Relaxed structures from a DFT study of these cases:
- an inhibitor layer of (dimethylamino)trimethylsilane (bound by SiMe3(NMe2) + H* → SiC3H9* + C2H7N) on Cu2O(100) with 5.6 bridging OH per nm² (a model of copper's native oxide)
- a full inhibitor layer of (dimethylamino)trimethylsilane (bound by SiMe3(NMe2) + H* → SiC3H9* + C2H7N) on Cu2O(100) with 5.6 bridging OH per nm² (a model of copper's native oxide)

They can include metastable forms and reference structures, such as a clean host or a free molecule. Learned potentials proposed many of the starting structures, and made any amorphous part.

A slab (Cu64H16O40), relaxed in r2SCAN+rVV10 with the first 56 atoms held:
120
Lattice="11.9648 0 0 0 11.9648 0 0 0 27.5" pbc="T T F"
H 2.984 0.804 6.008
H 8.967 0.816 6.012
H 5.975 3.802 6.002
H 11.955 3.81 6.005
H 2.991 6.791 6.003
H 8.97 6.787 6
H 5.982 9.79 6.003
H 11.963 9.783 6.015
O 5.976 2.989 6.521
O 11.957 2.994 6.521
O 2.989 5.976 6.522
O 8.971 5.975 6.521
O 5.98 8.975 6.521
O 11.962 8.967 6.53
O 2.984 11.954 6.526
O 8.966 11.963 6.525
Cu 1.565 0.014 7.71
Cu 4.402 0.014 7.711
Cu 7.549 0.019 7.711
Cu 10.384 0.017 7.71
Cu 1.411 3.013 7.706
Cu 4.558 3.011 7.706
Cu 7.394 3.013 7.707
Cu 10.54 3.014 7.707
Cu 1.57 6.001 7.706
Cu 4.406 5.999 7.708
Cu 7.552 5.999 7.706
Cu 10.388 6.001 7.708
Cu 1.416 8.988 7.714
Cu 4.563 8.997 7.706
Cu 7.397 8.995 7.708
Cu 10.542 8.988 7.713
O 5.975 0.001 8.656
O 2.984 2.989 8.651
O 8.967 2.991 8.653
O 5.98 5.982 8.652
O 11.962 5.983 8.652
O 2.992 8.972 8.655
O 8.968 8.971 8.656
O 11.957 11.963 8.655
Cu 2.983 1.487 9.713
Cu 5.978 1.505 9.71
Cu 8.969 1.488 9.714
Cu 11.959 1.503 9.708
Cu 2.985 4.491 9.708
Cu 5.98 4.481 9.716
Cu 8.97 4.493 9.71
Cu 11.96 4.482 9.714
Cu 2.989 7.469 9.715
Cu 5.978 7.486 9.708
Cu 8.969 7.469 9.718
Cu 11.961 7.485 9.71
Cu 2.986 10.476 9.71
Cu 5.977 10.463 9.717
Cu 8.969 10.476 9.71
Cu 11.958 10.46 9.715
O 5.981 2.99 10.792
O 11.96 2.99 10.788
O 2.989 5.977 10.789
O 8.972 5.978 10.792
O 5.977 8.97 10.789
O 11.96 8.97 10.793
O 2.987 11.962 10.791
O 8.972 11.962 10.79
Cu 4.481 -0.001 11.863
Cu 7.483 0 11.868
Cu 1.488 2.986 11.861
Cu 4.491 2.986 11.868
Cu 7.473 2.987 11.866
Cu 10.473 2.986 11.868
Cu 1.501 5.977 11.868
Cu 4.482 5.972 11.863
Cu 7.483 5.972 11.869
Cu 10.466 5.978 11.865
Cu 1.489 8.968 11.864
Cu 4.487 8.968 11.865
Cu 7.471 8.968 11.861
Cu 10.47 8.968 11.87
Cu 1.499 11.958 11.869
Cu 10.464 11.958 11.864
O 5.982 0.005 12.927
O 2.988 2.984 12.925
O 8.974 2.985 12.93
O 0.001 5.978 12.928
O 5.982 5.967 12.928
O 2.989 8.968 12.928
O 8.968 8.968 12.928
O 11.963 11.957 12.929
Cu 3 1.413 13.873
Cu 8.988 1.412 13.875
Cu 0.014 1.567 13.874
Cu 5.996 1.574 13.879
Cu 0.015 4.404 13.873
Cu 5.996 4.397 13.88
Cu 3 4.557 13.872
Cu 8.991 4.559 13.875
Cu 3.005 7.393 13.872
Cu 8.988 7.395 13.874
Cu 5.982 7.546 13.866
Cu 0.012 7.551 13.875
Cu 0.011 10.385 13.876
Cu 5.982 10.391 13.866
Cu 3.005 10.542 13.873
Cu 8.985 10.54 13.874
O 5.946 8.968 15.047
O 5.967 2.985 15.072
O 11.949 2.986 15.058
O 2.971 5.975 15.057
O 8.962 5.977 15.059
O 11.947 8.968 15.062
O 2.972 11.96 15.059
O 8.958 11.958 15.06
H 0.793 2.985 15.586
H 6.778 2.985 15.596
H 3.779 5.972 15.586
H 9.771 5.978 15.586
H 0.791 8.968 15.589
H 6.75 8.969 15.58
H 3.78 11.962 15.587
H 9.766 11.957 15.587

A slab (C9Cu64H40O40Si3), relaxed in r2SCAN+rVV10 with the first 56 atoms held:
156
Lattice="11.9648 0 0 0 11.9648 0 0 0 27.5" pbc="T T F"
H 2.984 0.804 6.008
H 8.967 0.816 6.012
H 5.975 3.802 6.002
H 11.955 3.81 6.005
H 2.991 6.791 6.003
H 8.97 6.787 6
H 5.982 9.79 6.003
H 11.963 9.783 6.015
O 5.976 2.989 6.521
O 11.957 2.994 6.521
O 2.989 5.976 6.522
O 8.971 5.975 6.521
O 5.98 8.975 6.521
O 11.962 8.967 6.53
O 2.984 11.954 6.526
O 8.966 11.963 6.525
Cu 1.565 0.014 7.71
Cu 4.402 0.014 7.711
Cu 7.549 0.019 7.711
Cu 10.384 0.017 7.71
Cu 1.411 3.013 7.706
Cu 4.558 3.011 7.706
Cu 7.394 3.013 7.707
Cu 10.54 3.014 7.707
Cu 1.57 6.001 7.706
Cu 4.406 5.999 7.708
Cu 7.552 5.999 7.706
Cu 10.388 6.001 7.708
Cu 1.416 8.988 7.714
Cu 4.563 8.997 7.706
Cu 7.397 8.995 7.708
Cu 10.542 8.988 7.713
O 5.975 0.001 8.656
O 2.984 2.989 8.651
O 8.967 2.991 8.653
O 5.98 5.982 8.652
O 11.962 5.983 8.652
O 2.992 8.972 8.655
O 8.968 8.971 8.656
O 11.957 11.963 8.655
Cu 2.983 1.487 9.713
Cu 5.978 1.505 9.71
Cu 8.969 1.488 9.714
Cu 11.959 1.503 9.708
Cu 2.985 4.491 9.708
Cu 5.98 4.481 9.716
Cu 8.97 4.493 9.71
Cu 11.96 4.482 9.714
Cu 2.989 7.469 9.715
Cu 5.978 7.486 9.708
Cu 8.969 7.469 9.718
Cu 11.961 7.485 9.71
Cu 2.986 10.476 9.71
Cu 5.977 10.463 9.717
Cu 8.969 10.476 9.71
Cu 11.958 10.46 9.715
O 5.966 2.99 10.786
O 11.899 2.99 10.786
O 3.013 5.978 10.79
O 8.949 5.977 10.793
O 0.036 8.97 10.793
O 6.027 8.97 10.794
O 2.992 11.962 10.79
O 8.946 11.963 10.789
Cu 1.485 0.012 11.845
Cu 1.442 2.996 11.831
Cu 4.458 2.991 11.826
Cu 1.509 5.967 11.85
Cu 1.545 8.972 11.848
Cu 10.443 0.003 11.855
Cu 7.426 2.987 11.892
Cu 10.411 2.991 11.872
Cu 4.495 6.014 11.883
Cu 7.48 5.981 11.9
Cu 10.448 5.967 11.859
Cu 4.549 8.976 11.882
Cu 7.53 8.958 11.859
Cu 10.514 8.958 11.87
Cu 4.475 11.919 11.88
Cu 7.474 11.949 11.89
O 11.949 0.023 12.909
O 2.954 3.004 12.872
O 8.917 2.991 12.949
O -0.001 5.948 12.9
O 9.022 8.946 12.936
O 3.041 8.989 12.924
O 5.984 6.01 12.97
O 5.973 11.9 12.951
Cu 2.878 1.438 13.825
Cu 2.943 4.569 13.834
Cu 2.955 7.405 13.849
Cu 0.089 7.524 13.837
Cu 0.07 10.403 13.836
Cu 2.884 10.569 13.848
Cu 9.031 1.418 13.88
Cu 5.806 1.515 13.864
Cu 11.949 1.592 13.87
Cu 5.827 4.406 13.851
Cu 11.959 4.392 13.875
Cu 9.004 4.554 13.901
Cu 9.056 7.364 13.883
Cu 6.226 7.545 13.946
Cu 6.236 10.346 13.895
Cu 9.077 10.542 13.859
O 2.716 0.032 15.011
O 5.603 2.963 14.976
O 2.9 5.98 15.027
O 0.227 8.963 14.973
O 11.911 2.992 15.083
O 9.063 5.957 15.101
O 6.503 8.96 15.087
O 9.109 11.963 15.058
H 9.964 0.034 15.507
H 0.761 2.987 15.601
H 9.915 5.918 15.555
H 3.71 5.956 15.552
H 3.436 0.07 15.652
H 3.798 9.817 16.281
H 9.59 9.781 16.421
Si 5.704 2.974 16.626
H 9.599 8.035 16.599
H 3.881 8.089 16.563
Si 11.917 8.954 16.606
H 6.691 11.511 16.566
H 7.872 1.79 16.735
H 8.095 3.542 16.743
H 5.495 5.443 16.679
Si 6.142 9.093 16.7
H 0.274 6.51 16.874
C 10.084 8.953 16.938
C 4.284 9.051 16.895
H 0.28 11.398 16.885
H 4.877 0.644 16.96
H 3.549 1.827 17
H 7.334 6.926 16.968
C 7.476 2.728 17.135
H 3.957 4.653 17.12
H 1.783 7.364 17.143
C 5.045 4.613 17.232
H 1.776 10.534 17.195
C 4.583 1.638 17.303
C 0.708 7.408 17.325
C 0.696 10.496 17.345
C 6.817 10.723 17.313
H 7.887 10.657 17.513
C 6.9 7.667 17.647
H 3.973 9.199 17.934
H 9.882 9.059 18.008
H 7.593 2.709 18.222
H 6.32 11.039 18.234
H 5.272 4.772 18.289
H 6.157 7.163 18.267
H 7.702 8.012 18.301
H 4.609 1.615 18.396
H 0.537 7.355 18.404
H 0.496 10.545 18.419
